Relaxed structures from a DFT study of the etch step (*O)2(*S)SiF + HF(g) + H2O(g) → (*O)2SiF2 + *SH + H2O(g) (HF breaking the Si-S back bond, with H2O as the proton's relay; S in place of one of the site's O neighbours) on α-cristobalite SiO2(101) with 4.9 single silanols per nm²

They can include metastable forms, forms that only their symmetry keeps from distorting, and reference structures, such as a clean host or a free molecule. Many lattices were held, and may come from another functional. Learned potentials proposed many of the starting structures, and made any amorphous part.

A slab (2 F, 16 H, 62 O, 1 S and 32 Si atoms), relaxed in r2SCAN+rVV10 with the first 40 atoms held:
113
Lattice="12.8567 0 0 -2.0524 12.6918 0 0 0 25" pbc="T T F"
H 7.08 2.814 6
H 3.353 5.987 6
H -0.375 9.16 6
H 8.755 12.333 6
H 1.73 0.184 6.474
H 10.859 3.357 6.474
H 7.132 6.53 6.474
H 3.405 9.703 6.474
O 5.86 1.102 7.332
O 2.133 4.275 7.332
O 11.262 7.448 7.332
O 7.535 10.621 7.332
Si 6.589 2.542 7.355
Si 2.862 5.715 7.355
Si -0.866 8.888 7.355
Si 8.264 12.061 7.355
Si 2.254 0.295 7.843
O 9.267 0.518 7.774
Si 11.383 3.467 7.843
O 5.539 3.691 7.774
Si 7.656 6.64 7.843
O 1.812 6.864 7.774
Si 3.929 9.813 7.843
O 10.941 10.037 7.774
O 0 2.816 7.898
O 9.129 5.989 7.898
O 5.402 9.162 7.898
O 1.675 12.335 7.898
Si 5.232 0.017 8.345
O 2.383 1.84 8.29
Si 1.505 3.19 8.345
O 11.512 5.013 8.29
Si 10.634 6.363 8.345
O 7.785 8.186 8.29
Si 6.907 9.536 8.345
O 4.058 11.358 8.29
O 7.806 2.577 8.414
O 4.078 5.75 8.414
O 0.351 8.923 8.414
O 9.481 12.096 8.414
Si 10.772 11.241 8.848
Si 9.107 1.718 8.852
O 10.414 2.664 8.85
Si 5.375 4.892 8.85
O 6.676 5.849 8.862
Si 1.644 8.056 8.852
O 2.949 9.018 8.871
O -0.769 12.181 8.866
O 1.617 3.914 9.777
O 10.717 7.053 9.798
O 5.247 0.541 9.888
O 6.911 10.133 9.857
O 5.188 4.286 10.337
O 1.414 7.415 10.318
O 10.463 10.73 10.346
O 8.961 1.172 10.374
O 0.35 2.139 11.136
Si 1.002 3.613 11.224
O 8.977 5.699 11.184
Si 10.029 6.919 11.243
O 1.605 11.6 11.248
Si 4.529 0.274 11.312
O 5.431 8.531 11.34
Si 6.306 9.894 11.332
O 3.615 1.558 11.648
O -0.128 4.699 11.577
O 9.222 8.258 11.588
O 9.796 3.308 11.698
O 5.402 11.182 11.742
Si 9.622 1.697 11.765
Si 5.741 4.484 11.848
Si 1.878 7.588 11.858
Si 11.001 10.927 11.854
O 11.037 0.959 12.017
O 7.241 3.903 12.002
O 3.379 7.037 12.048
O -0.482 10.098 11.965
Si 8.752 4.455 12.191
O 5.787 6.05 12.23
O -1.541 12.469 12.213
Si 12.605 1.192 12.299
O 2.178 3.679 12.334
O 1.848 9.143 12.253
Si 1.03 10.521 12.316
O 11.167 6.687 12.363
Si 4.915 7.398 12.392
O 7.419 9.857 12.491
O 5.579 0.096 12.556
Si 3.43 2.741 12.742
Si -0.4 5.797 12.734
O 4.767 3.641 12.834
O 0.893 6.762 12.84
Si 8.844 9.197 12.849
O 9.947 10.374 12.94
Si 4.516 11.604 13.007
F 3.705 10.291 13.409
S 8.421 1.34 13.453
O 8.972 4.887 13.733
O -0.034 1.909 13.75
O 1.112 11.269 13.766
O 5.153 7.87 13.925
H 9.292 0.459 13.966
H 0.875 1.886 14.094
O -0.775 5.047 14.128
H 9.88 4.988 14.053
O 2.992 2.085 14.171
H -0.48 4.131 14.223
H 4.69 8.666 14.206
O 8.826 8.437 14.268
H 3.428 1.264 14.423
H 8.131 7.795 14.443
F 5.198 11.809 14.417
H 0.886 10.746 14.54

A slab (2 F, 16 H, 62 O, 1 S and 32 Si atoms), relaxed in r2SCAN+rVV10 with the first 40 atoms held:
113
Lattice="12.8567 0 0 -2.0524 12.6918 0 0 0 25" pbc="T T F"
H 7.08 2.814 6
H 3.353 5.987 6
H -0.375 9.16 6
H 8.755 12.333 6
H 1.73 0.184 6.474
H 10.859 3.357 6.474
H 7.132 6.53 6.474
H 3.405 9.703 6.474
O 5.86 1.102 7.332
O 2.133 4.275 7.332
O 11.262 7.448 7.332
O 7.535 10.621 7.332
Si 6.589 2.542 7.355
Si 2.862 5.715 7.355
Si -0.866 8.888 7.355
Si 8.264 12.061 7.355
Si 2.254 0.295 7.843
O 9.267 0.518 7.774
Si 11.383 3.467 7.843
O 5.539 3.691 7.774
Si 7.656 6.64 7.843
O 1.812 6.864 7.774
Si 3.929 9.813 7.843
O 10.941 10.037 7.774
O 0 2.816 7.898
O 9.129 5.989 7.898
O 5.402 9.162 7.898
O 1.675 12.335 7.898
Si 5.232 0.017 8.345
O 2.383 1.84 8.29
Si 1.505 3.19 8.345
O 11.512 5.013 8.29
Si 10.634 6.363 8.345
O 7.785 8.186 8.29
Si 6.907 9.536 8.345
O 4.058 11.358 8.29
O 7.806 2.577 8.414
O 4.078 5.75 8.414
O 0.351 8.923 8.414
O 9.481 12.096 8.414
Si 5.375 4.892 8.848
Si 9.105 1.717 8.854
O 10.413 2.662 8.852
O 6.677 5.848 8.862
Si 1.647 8.054 8.857
O 2.949 9.02 8.871
Si 10.77 11.241 8.855
O -0.769 12.179 8.867
O 1.617 3.921 9.774
O 10.745 7.053 9.793
O 5.244 0.556 9.881
O 6.898 10.148 9.85
O 5.189 4.278 10.333
O 1.452 7.401 10.324
O 8.939 1.185 10.381
O 10.443 10.754 10.359
O 0.402 2.12 11.143
O 8.969 5.7 11.142
Si 1.011 3.613 11.222
Si 10.029 6.914 11.217
Si 4.54 0.298 11.313
O 5.451 8.522 11.328
Si 6.289 9.906 11.325
O 1.638 11.611 11.276
O 9.212 8.249 11.54
O 3.607 1.572 11.644
O -0.145 4.678 11.569
O 9.787 3.319 11.7
O 5.361 11.168 11.746
Si 9.626 1.704 11.762
Si 5.73 4.496 11.844
Si 1.879 7.588 11.877
O -0.476 10.14 11.931
Si 10.986 10.926 11.872
O 11.053 0.98 11.957
O 7.236 3.926 12.022
O 3.383 7.071 12.133
Si 8.752 4.474 12.17
O 5.781 6.06 12.211
Si 12.606 1.2 12.302
O 2.19 3.712 12.328
O 1.812 9.138 12.251
Si 1.029 10.531 12.336
O -1.572 12.462 12.277
O 11.146 6.68 12.362
Si 4.93 7.423 12.414
O 5.627 0.181 12.536
O 7.424 9.9 12.465
Si 3.425 2.751 12.741
Si -0.415 5.782 12.721
O 4.772 3.642 12.838
O 0.879 6.74 12.829
Si 8.813 9.169 12.805
O 9.952 10.307 12.949
Si 4.481 11.619 13.004
H 7.55 1.991 13.272
F 3.552 10.395 13.377
S 8.637 1.249 13.546
O -0.066 1.957 13.739
O 9.023 4.962 13.697
O 1.031 11.214 13.82
O 5.122 7.966 13.924
H 9.933 4.873 14.023
H 0.828 1.914 14.117
O -0.813 5.023 14.108
O 2.98 2.093 14.166
H -0.498 4.113 14.205
H 8.951 7.424 14.23
O 8.56 8.302 14.15
H 6.023 8.044 14.261
H 3.337 1.223 14.376
F 5.136 11.818 14.419
H 1.606 10.788 14.463

A slab (2 F, 16 H, 62 O, 1 S and 32 Si atoms), relaxed in r2SCAN+rVV10 with the first 40 atoms held:
113
Lattice="12.8567 0 0 -2.0524 12.6918 0 0 0 25" pbc="T T F"
H 7.08 2.814 6
H 3.353 5.987 6
H -0.375 9.16 6
H 8.755 12.333 6
H 1.73 0.184 6.474
H 10.859 3.357 6.474
H 7.132 6.53 6.474
H 3.405 9.703 6.474
O 5.86 1.102 7.332
O 2.133 4.275 7.332
O 11.262 7.448 7.332
O 7.535 10.621 7.332
Si 6.589 2.542 7.355
Si 2.862 5.715 7.355
Si -0.866 8.888 7.355
Si 8.264 12.061 7.355
Si 2.254 0.294 7.843
O 9.266 0.518 7.774
Si 11.383 3.467 7.843
O 5.539 3.691 7.774
Si 7.656 6.64 7.843
O 1.812 6.864 7.774
Si 3.929 9.813 7.843
O 10.942 10.037 7.774
O 0 2.816 7.898
O 9.129 5.989 7.898
O 5.402 9.162 7.898
O 1.675 12.335 7.898
Si 5.232 0.017 8.345
O 2.383 1.84 8.29
Si 1.505 3.19 8.345
O 11.512 5.013 8.29
Si 10.634 6.363 8.345
O 7.785 8.186 8.29
Si 6.907 9.536 8.345
O 4.058 11.358 8.29
O 7.806 2.577 8.414
O 4.078 5.75 8.414
O 0.351 8.923 8.414
O 9.48 12.096 8.414
Si 9.104 1.717 8.859
O 10.414 2.659 8.85
Si 5.37 4.889 8.852
O 6.68 5.836 8.863
Si 1.651 8.061 8.855
O 2.955 9.021 8.87
Si 10.771 11.242 8.853
O -0.769 12.181 8.867
O 1.605 3.91 9.781
O 10.744 7.031 9.807
O 6.881 10.154 9.841
O 5.278 0.555 9.878
O 5.131 4.285 10.334
O 1.466 7.465 10.345
O 8.951 1.196 10.398
O 10.457 10.749 10.357
O 0.33 2.165 11.177
Si 1.024 3.624 11.246
O 8.946 5.779 11.225
O 5.709 8.219 11.198
O 1.632 11.563 11.179
Si 4.572 0.221 11.29
Si 10.071 6.937 11.26
Si 6.271 9.734 11.27
O 9.816 3.374 11.646
O -0.067 4.737 11.63
O 9.29 8.303 11.566
O 3.609 1.458 11.654
O 5.042 10.714 11.68
Si 9.611 1.767 11.776
O 7.25 3.834 11.844
Si 5.723 4.374 11.838
Si 1.94 7.664 11.883
Si 10.985 10.946 11.871
O -0.484 10.135 11.965
O 11.002 1.002 12.064
Si 8.715 4.473 12.128
O 3.446 7.122 12.084
O -1.581 12.49 12.241
Si 12.577 1.219 12.336
O 2.242 3.647 12.313
O 1.917 9.222 12.287
Si 1.027 10.558 12.309
O 5.747 5.888 12.373
O 11.192 6.684 12.393
Si 5.016 7.324 12.377
O 7.397 9.93 12.406
O 5.669 0.019 12.495
Si 3.433 2.64 12.743
O 4.82 3.464 12.831
Si -0.33 5.845 12.784
O 0.928 6.857 12.843
Si 8.797 9.23 12.789
O 9.919 10.384 12.952
Si 4.477 11.437 12.988
S 8.408 1.58 13.512
O 8.896 4.951 13.672
O -0.073 1.931 13.789
O 5.217 8.059 13.806
O 1.018 11.33 13.751
F 3.531 10.514 13.861
F 5.615 11.683 14.04
H 9.283 0.761 14.112
H 0.837 1.937 14.13
O 8.495 8.381 14.138
O 2.955 1.973 14.155
H -0.516 4.176 14.244
O -0.53 5.14 14.224
H 6.116 8.111 14.156
H 3.151 1.032 14.255
H 8.907 4.245 14.326
H 9.017 7.593 14.323
H 1.705 11.031 14.356

A slab (2 F, 16 H, 62 O, 1 S and 32 Si atoms), relaxed in r2SCAN+rVV10 with the first 40 atoms held:
113
Lattice="12.8567 0 0 -2.0524 12.6918 0 0 0 25" pbc="T T F"
H 7.08 2.814 6
H 3.353 5.987 6
H -0.375 9.16 6
H 8.755 12.333 6
H 1.73 0.184 6.474
H 10.859 3.357 6.474
H 7.132 6.53 6.474
H 3.405 9.703 6.474
O 5.86 1.102 7.332
O 2.133 4.275 7.332
O 11.262 7.448 7.332
O 7.535 10.621 7.332
Si 6.589 2.542 7.355
Si 2.862 5.715 7.355
Si -0.866 8.888 7.355
Si 8.264 12.061 7.355
Si 2.254 0.295 7.843
O 9.267 0.518 7.774
Si 11.383 3.467 7.843
O 5.539 3.691 7.774
Si 7.656 6.64 7.843
O 1.812 6.864 7.774
Si 3.929 9.813 7.843
O 10.941 10.037 7.774
O 0 2.816 7.898
O 9.129 5.989 7.898
O 5.402 9.162 7.898
O 1.675 12.335 7.898
Si 5.232 0.017 8.345
O 2.383 1.84 8.29
Si 1.505 3.19 8.345
O 11.512 5.013 8.29
Si 10.634 6.363 8.345
O 7.785 8.186 8.29
Si 6.907 9.536 8.345
O 4.058 11.358 8.29
O 7.806 2.577 8.414
O 4.078 5.75 8.414
O 0.351 8.923 8.414
O 9.481 12.096 8.414
Si 9.098 1.715 8.845
Si 10.767 11.235 8.85
O 10.405 2.667 8.858
Si 5.379 4.891 8.853
O 6.678 5.851 8.862
Si 1.649 8.056 8.853
O 2.949 9.023 8.87
O -0.774 12.182 8.871
O 1.618 3.913 9.782
O 10.757 7.074 9.785
O 6.884 10.183 9.84
O 5.24 0.573 9.874
O 5.24 4.278 10.346
O 1.482 7.39 10.317
O 10.449 10.678 10.333
O 8.904 1.145 10.356
O 9.222 5.467 11.095
Si 10.112 6.803 11.224
Si 4.604 0.317 11.34
O 0.733 2.051 11.298
Si 1.18 3.597 11.291
O 5.616 8.426 11.282
Si 6.348 9.864 11.329
O 1.737 11.61 11.343
O 11.291 0.853 11.373
Si 9.834 1.495 11.637
O 9.145 8.015 11.622
O 3.67 1.573 11.722
O -0.027 4.59 11.699
O 9.89 3.093 11.843
Si 5.862 4.45 11.837
Si 2.004 7.573 11.841
O -0.352 10.031 11.756
Si 11.087 10.781 11.813
O 5.324 11.001 11.861
O 7.357 3.838 11.957
O 3.506 7.015 12.032
Si -0.168 1.053 12.165
Si 8.882 4.313 12.169
O 5.932 6.01 12.233
O 2.001 9.133 12.207
O 2.399 3.787 12.329
O 11.276 6.663 12.334
Si 1.101 10.462 12.31
O -1.501 12.312 12.258
Si 5.046 7.358 12.37
O 7.551 9.923 12.399
O 5.762 0.219 12.494
Si 3.578 2.775 12.814
Si -0.285 5.792 12.754
O 1.015 6.743 12.822
Si 8.857 9.077 12.8
O 4.948 3.617 12.871
O 10.11 10.092 12.903
Si 4.491 11.63 13.069
S 9.34 0.632 13.486
O 12.517 1.739 13.635
F 3.477 10.546 13.618
O 9.112 4.842 13.692
H 8.419 1.542 13.842
O 0.869 11.018 13.818
O 5.171 7.967 13.865
H 10.029 4.845 14.01
H 11.749 1.445 14.144
O -0.712 5.161 14.198
H 6.057 8.031 14.243
O 8.506 8.329 14.198
O 3.301 2.209 14.302
H 2.635 1.523 14.408
H 8.917 7.475 14.37
H 1.605 10.913 14.426
F 5.19 11.974 14.436
H -0.236 4.372 14.478
